Relaxed surfaces of BiInS (Pnma)

Miller indices refer to the conventional cell with roughly a = 17.0 Å, b = 4.1 Å, c = 4.9 Å. A slab's termination, or an adsorbate's site, needn't be the most stable one. Unless it was free, the lattice is the bulk crystal's, which may come from another functional.

A (001) slab (12 Bi, 12 In and 12 S atoms), relaxed in r2SCAN+rVV10:
36
Lattice="4.122 0 0 0 17.0179 0 0 0 31.272" pbc="T T F"
S 3.091 14.322 7.252
Bi 3.091 0.119 8.454
In 1.03 13.966 8.631
S 1.03 11.644 9.616
In 3.091 2.411 10.407
Bi 1.03 16.242 10.44
Bi 1.03 7.981 11.009
In 3.091 11.546 11.132
S 1.03 3.319 11.727
S 3.091 13.872 12.161
In 1.03 5.646 12.692
Bi 3.091 9.2 12.812
Bi 3.091 0.67 13.493
In 1.03 14.048 13.688
S 3.091 5.447 14.238
S 1.03 11.705 14.639
In 3.091 3.061 15.087
Bi 1.03 16.451 15.276
Bi 1.03 7.942 15.996
In 3.091 11.57 16.185
S 1.03 3.196 16.633
S 3.091 13.956 17.034
In 1.03 5.539 17.584
Bi 3.091 9.179 17.779
Bi 3.091 0.691 18.46
In 1.03 14.155 18.58
S 3.091 5.363 19.111
S 1.03 11.828 19.545
In 3.091 3.037 20.14
Bi 1.03 16.49 20.263
Bi 1.03 7.733 20.832
In 3.091 10.92 20.865
S 1.03 3.135 21.656
In 1.03 5.457 22.641
Bi 3.091 8.628 22.818
S 3.091 5.813 24.02

A (101) slab (12 Bi, 12 In and 12 S atoms), relaxed in r2SCAN+rVV10:
36
Lattice="4.122 0 0 0 17.7158 0 0 0 30.004" pbc="T T F"
S 1.03 12.27 7.193
In 3.091 12.778 8.462
S 3.091 15.349 8.853
Bi 3.091 1.481 9.305
Bi 1.03 9.64 9.369
In 1.03 15.765 10.255
In 3.091 3.928 10.77
Bi 3.091 11.177 10.904
Bi 1.03 0.722 11.358
S 1.03 5.175 11.527
In 1.03 7.843 11.681
S 1.03 13.94 11.987
S 3.091 7.863 13.286
In 3.091 14.221 13.5
S 3.091 16.777 13.73
Bi 3.091 3.135 14.009
Bi 1.03 10.778 14.277
In 3.091 5.909 14.819
In 1.03 17.28 15.185
Bi 3.091 12.411 15.727
Bi 1.03 2.338 15.995
S 1.03 6.412 16.274
In 1.03 8.968 16.504
S 1.03 15.326 16.718
S 3.091 9.249 18.017
In 3.091 15.346 18.323
S 3.091 0.298 18.477
Bi 3.091 4.751 18.646
Bi 1.03 12.011 19.1
In 1.03 1.545 19.234
In 3.091 7.424 19.749
Bi 3.091 13.548 20.635
Bi 1.03 3.992 20.699
S 1.03 7.84 21.151
In 1.03 10.411 21.542
S 3.091 10.919 22.811

A (312) slab (24 Bi, 24 In and 24 S atoms), relaxed in r2SCAN+rVV10 with the first 24 atoms held:
72
Lattice="9.6022 0 0 1.0145 18.1607 0 0 0 25.2499" pbc="T T F"
S 1.747 3.285 11.194
Bi 6.485 15.094 11.191
S 4.779 0.873 11.423
In 4.307 3.359 11.505
In 7.338 0.613 11.61
Bi 5.978 7.154 11.616
Bi 8.673 5.841 11.653
In 7.313 12.382 11.66
In 0.742 9.636 11.764
S 9.872 12.122 11.846
S 3.301 9.711 12.076
Bi 9.18 16.062 12.078
S 7.811 2.547 13.174
Bi 2.946 14.356 13.171
S 1.24 0.136 13.404
In 0.768 2.622 13.486
Bi 5.134 5.103 13.634
Bi 2.439 6.416 13.596
In 3.774 11.644 13.64
In 4.814 18.036 13.59
In 6.806 8.898 13.745
S 6.333 11.384 13.827
S 9.365 8.973 14.056
Bi 5.642 15.324 14.059
Bi 4.072 16.48 7.239
Bi 7.015 8.042 7.349
S 8.937 4.653 7.368
S 7.206 13.128 7.495
Bi 4.033 8.647 7.553
S 2.344 2.165 7.681
Bi 6.921 17.339 7.659
In 7.803 10.777 7.971
S 0.688 10.935 8.127
In 5.056 13.964 8.144
In 1.614 4.523 8.195
In 4.756 1.645 8.366
S 5.315 3.936 9.203
Bi 10.003 15.748 9.178
S 8.311 1.558 9.483
In 7.877 4.078 9.521
In 1.053 12.929 9.488
Bi 2.904 6.69 9.583
Bi 9.641 7.833 9.616
In 1.207 1.202 9.765
In 4.318 10.367 9.828
S 3.668 12.785 9.879
Bi 3.125 16.66 10.115
S 6.811 10.362 10.354
S 4.301 1.896 14.896
Bi 9.002 13.758 15.135
In 6.794 1.89 15.422
S 8.459 17.633 15.371
In 9.906 11.056 15.485
Bi 1.472 4.424 15.634
Bi 8.208 5.567 15.667
In 3.236 8.18 15.728
S 2.801 10.699 15.767
In 1.471 17.49 15.762
S 5.797 8.321 16.047
Bi 2.124 14.67 16.072
In 6.357 10.613 16.884
S 0.822 1.323 17.123
In 9.499 7.734 17.055
In 7.07 16.455 17.106
In 3.309 1.481 17.279
S 8.768 10.092 17.569
Bi 5.206 13.079 17.591
Bi 7.079 3.611 17.697
S 4.921 17.29 17.754
Bi 4.097 4.216 17.901
S 2.175 7.605 17.881
Bi 8.055 13.939 18.011

A (100) slab (4 Bi, 4 In and 4 S atoms), relaxed in r2SCAN+rVV10:
12
Lattice="4.122 0 0 0 4.9234 0 0 0 29.2983" pbc="T T F"
S 1.03 0.205 6.862
In 3.091 1.307 7.659
Bi 3.091 3.364 9.671
Bi 1.03 1.674 11.042
In 1.03 3.346 13.379
S 3.091 4.886 13.555
S 1.03 2.424 15.743
In 3.091 0.884 15.919
Bi 3.091 4.136 18.256
Bi 1.03 0.902 19.627
In 1.03 3.769 21.639
S 3.091 2.667 22.436

A (001) slab (20 Bi, 20 In and 20 S atoms), relaxed in r2SCAN+rVV10 with the first 24 atoms held:
60
Lattice="4.122 0 0 0 17.0179 0 0 0 41.1189" pbc="T T F"
Bi 1.03 7.9 15.964
In 3.091 11.495 16.156
S 1.03 3.165 16.657
S 3.091 13.853 17.077
In 1.03 5.523 17.578
Bi 3.091 9.118 17.77
Bi 3.091 0.609 18.426
In 1.03 14.032 18.617
S 3.091 5.344 19.119
S 1.03 11.674 19.539
In 3.091 2.986 20.04
Bi 1.03 16.409 20.231
Bi 1.03 7.9 20.887
In 3.091 11.495 21.079
S 1.03 3.165 21.58
S 3.091 13.853 22
In 1.03 5.523 22.502
Bi 3.091 9.118 22.693
Bi 3.091 0.609 23.349
In 1.03 14.032 23.541
S 3.091 5.344 24.042
S 1.03 11.674 24.462
In 3.091 2.986 24.963
Bi 1.03 16.409 25.155
S 3.091 14.273 7.256
Bi 3.091 0.062 8.452
In 1.03 13.914 8.634
S 1.03 11.587 9.608
In 3.091 2.353 10.405
Bi 1.03 16.192 10.442
Bi 1.03 7.91 10.992
In 3.091 11.483 11.123
S 1.03 3.257 11.722
S 3.091 13.811 12.154
In 1.03 5.584 12.69
Bi 3.091 9.13 12.794
Bi 3.091 0.618 13.511
In 1.03 13.994 13.68
S 3.091 5.384 14.231
S 1.03 11.645 14.616
In 3.091 3.01 15.111
Bi 1.03 16.386 15.287
Bi 1.03 7.877 25.832
In 3.091 11.519 26.008
S 1.03 3.136 26.502
S 3.091 13.893 26.888
In 1.03 5.485 27.439
Bi 3.091 9.127 27.608
Bi 3.091 0.621 28.325
In 1.03 14.093 28.429
S 3.091 5.302 28.965
S 1.03 11.766 29.397
In 3.091 2.974 29.996
Bi 1.03 16.419 30.127
Bi 1.03 7.683 30.677
In 3.091 10.862 30.714
S 1.03 3.078 31.511
In 1.03 5.405 32.485
Bi 3.091 8.571 32.667
S 3.091 5.765 33.863
